Relaxed crystal structures

MgBe2S3 (Cc), relaxed in HSE06:
{"group": "Cc", "cell": {"a": 6.25, "b": 10.954, "c": 6.186, "beta": 108.28}, "sites": [["Mg", "4a", 0, 0.0885, 0], ["Be", "4a", 0.0026, 0.4168, 0.9937], ["Be", "4a", 0.4955, 0.2428, 0.9928], ["S", "4a", 0.3532, 0.3974, 0.0936], ["S", "4a", 0.3576, 0.2296, 0.627], ["S", "4a", 0.4079, 0.0803, 0.1304]]}

Sr2BeS3 (Pnma), relaxed in HSE06:
{"group": "Pnma", "cell": {"a": 11.347, "b": 3.943, "c": 11.88}, "sites": [["Sr", "4c", 0.1746, 0.25, 0.4791], ["Sr", "4c", 0.5117, 0.25, 0.6766], ["Be", "4c", 0.2554, 0.25, 0.19], ["S", "4c", 0.1365, 0.25, 0.0577], ["S", "4c", 0.4321, 0.25, 0.1394], ["S", "4c", 0.2744, 0.25, 0.7861]]}

Be3WN4 (Pmn21), relaxed in HSE06:
{"group": "Pmn2_1", "cell": {"a": 5.915, "b": 5.109, "c": 4.676}, "sites": [["Be", "4b", 0.248, 0.3397, 0], ["Be", "2a", 0.5, 0.8154, 0.0012], ["W", "2a", 0, 0.8352, -0.0053], ["N", "4b", 0.2586, 0.6606, 0.8752], ["N", "2a", 0, 0.1818, 0.876], ["N", "2a", 0.5, 0.1639, 0.8903]]}

BeSi2CN2 (Cmc21), relaxed in HSE06:
{"group": "Cmc2_1", "cell": {"a": 2.94, "b": 15.207, "c": 4.805}, "sites": [["Be", "4a", 0, 0.4454, 0], ["Si", "4a", 0, 0.1053, 1.0031], ["Si", "4a", 0, 0.7819, 0.9879], ["C", "4a", 0, 0.7803, 0.371], ["N", "4a", 0, 0.1083, 0.3718], ["N", "4a", 0, 0.4462, 0.3815]]}

BeSi2CN2 (I-4m2), relaxed in HSE06:
{"group": "I-4m2", "cell": {"a": 2.945, "c": 12.304}, "sites": [["Be", "2a", 0, 0, 0], ["Si", "4e", 0, 0, 0.3399], ["C", "2d", 0, 0.5, 0.75], ["N", "4f", 0, 0.5, 0.0802]]}

BeSi2CN2 (Cmc21), relaxed in HSE06:
{"group": "Cmc2_1", "cell": {"a": 2.943, "b": 15.182, "c": 9.584}, "sites": [["Be", "4a", 0, 0.0005, 0], ["Be", "4a", 0, 0.8896, 0.2478], ["Si", "4a", 0, 0.6609, -0.009], ["Si", "4a", 0, 0.3377, 0.0016], ["Si", "4a", 0, 0.5495, 0.2533], ["Si", "4a", 0, 0.2246, 0.2439], ["C", "4a", 0, 0.6633, 0.1829], ["C", "4a", 0, 0.2225, 0.4365], ["N", "4a", 0, -0.0019, 0.1905], ["N", "4a", 0, 0.3352, 0.1853], ["N", "4a", 0, 0.8911, 0.4323], ["N", "4a", 0, 0.5532, 0.4389]]}

BeSi2CN2 (Cm), relaxed in HSE06:
{"group": "Cm", "cell": {"a": 15.179, "b": 2.942, "c": 10.187, "beta": 109.76}, "sites": [["Be", "2a", 0, 0, 0], ["Be", "2a", 0.945, 0, 0.2482], ["Be", "2a", 0.89, 0, 0.5021], ["Be", "2a", 0.835, 0, 0.7526], ["Si", "2a", 0.6643, 0, -0.0031], ["Si", "2a", 0.3404, 0, 0.0046], ["Si", "2a", 0.607, 0, 0.2447], ["Si", "2a", 0.285, 0, 0.2559], ["Si", "2a", 0.5483, 0, 0.4925], ["Si", "2a", 0.2282, 0, 0.5033], ["Si", "2a", 0.4954, 0, 0.7533], ["Si", "2a", 0.1698, 0, 0.7446], ["C", "2a", 0.7105, 0, 0.1897], ["C", "2a", 0.6528, 0, 0.4375], ["C", "2a", 0.594, 0, 0.684], ["C", "2a", 0.2112, 0, 0.936], ["N", "2a", 0.0411, 0, 0.1854], ["N", "2a", 0.3784, 0, 0.1893], ["N", "2a", 0.9826, 0, 0.4332], ["N", "2a", 0.3235, 0, 0.4412], ["N", "2a", 0.9299, 0, 0.6924], ["N", "2a", 0.2673, 0, 0.6874], ["N", "2a", 0.8781, 0, 0.9428], ["N", "2a", 0.5406, 0, 0.9374]]}

BeSi2CN2 (Cm), relaxed in HSE06:
{"group": "Cm", "cell": {"a": 15.189, "b": 2.942, "c": 14.799, "beta": 103.46}, "sites": [["Be", "2a", 0, 0, 0], ["Be", "2a", 0.9262, 0, 0.1655], ["Be", "2a", 0.8519, 0, 0.3344], ["Be", "2a", 0.7783, 0, 0.5012], ["Be", "2a", 0.9252, 0, 0.6679], ["Be", "2a", 0.8535, 0, 0.8348], ["Si", "2a", 0.6646, 0, -0.0018], ["Si", "2a", 0.3401, 0, 0.0032], ["Si", "2a", 0.5885, 0, 0.1631], ["Si", "2a", 0.2656, 0, 0.1705], ["Si", "2a", 0.5111, 0, 0.3283], ["Si", "2a", 0.1901, 0, 0.3353], ["Si", "2a", 0.4382, 0, 0.5018], ["Si", "2a", 0.1137, 0, 0.4962], ["Si", "2a", 0.5877, 0, 0.6633], ["Si", "2a", 0.2655, 0, 0.6687], ["Si", "2a", 0.5142, 0, 0.8357], ["Si", "2a", 0.1892, 0, 0.8304], ["C", "2a", 0.6961, 0, 0.1266], ["C", "2a", 0.6196, 0, 0.2917], ["C", "2a", 0.5423, 0, 0.4561], ["C", "2a", 0.1408, 0, 0.6239], ["C", "2a", 0.6184, 0, 0.7909], ["C", "2a", 0.2162, 0, 0.9579], ["N", "2a", 0.0271, 0, 0.1238], ["N", "2a", 0.3641, 0, 0.1264], ["N", "2a", 0.9499, 0, 0.2889], ["N", "2a", 0.2901, 0, 0.294], ["N", "2a", 0.8775, 0, 0.4612], ["N", "2a", 0.2154, 0, 0.458], ["N", "2a", 0.8077, 0, 0.628], ["N", "2a", 0.469, 0, 0.6246], ["N", "2a", 0.9533, 0, 0.7951], ["N", "2a", 0.2903, 0, 0.7915], ["N", "2a", 0.8824, 0, 0.9619], ["N", "2a", 0.5454, 0, 0.9584]]}
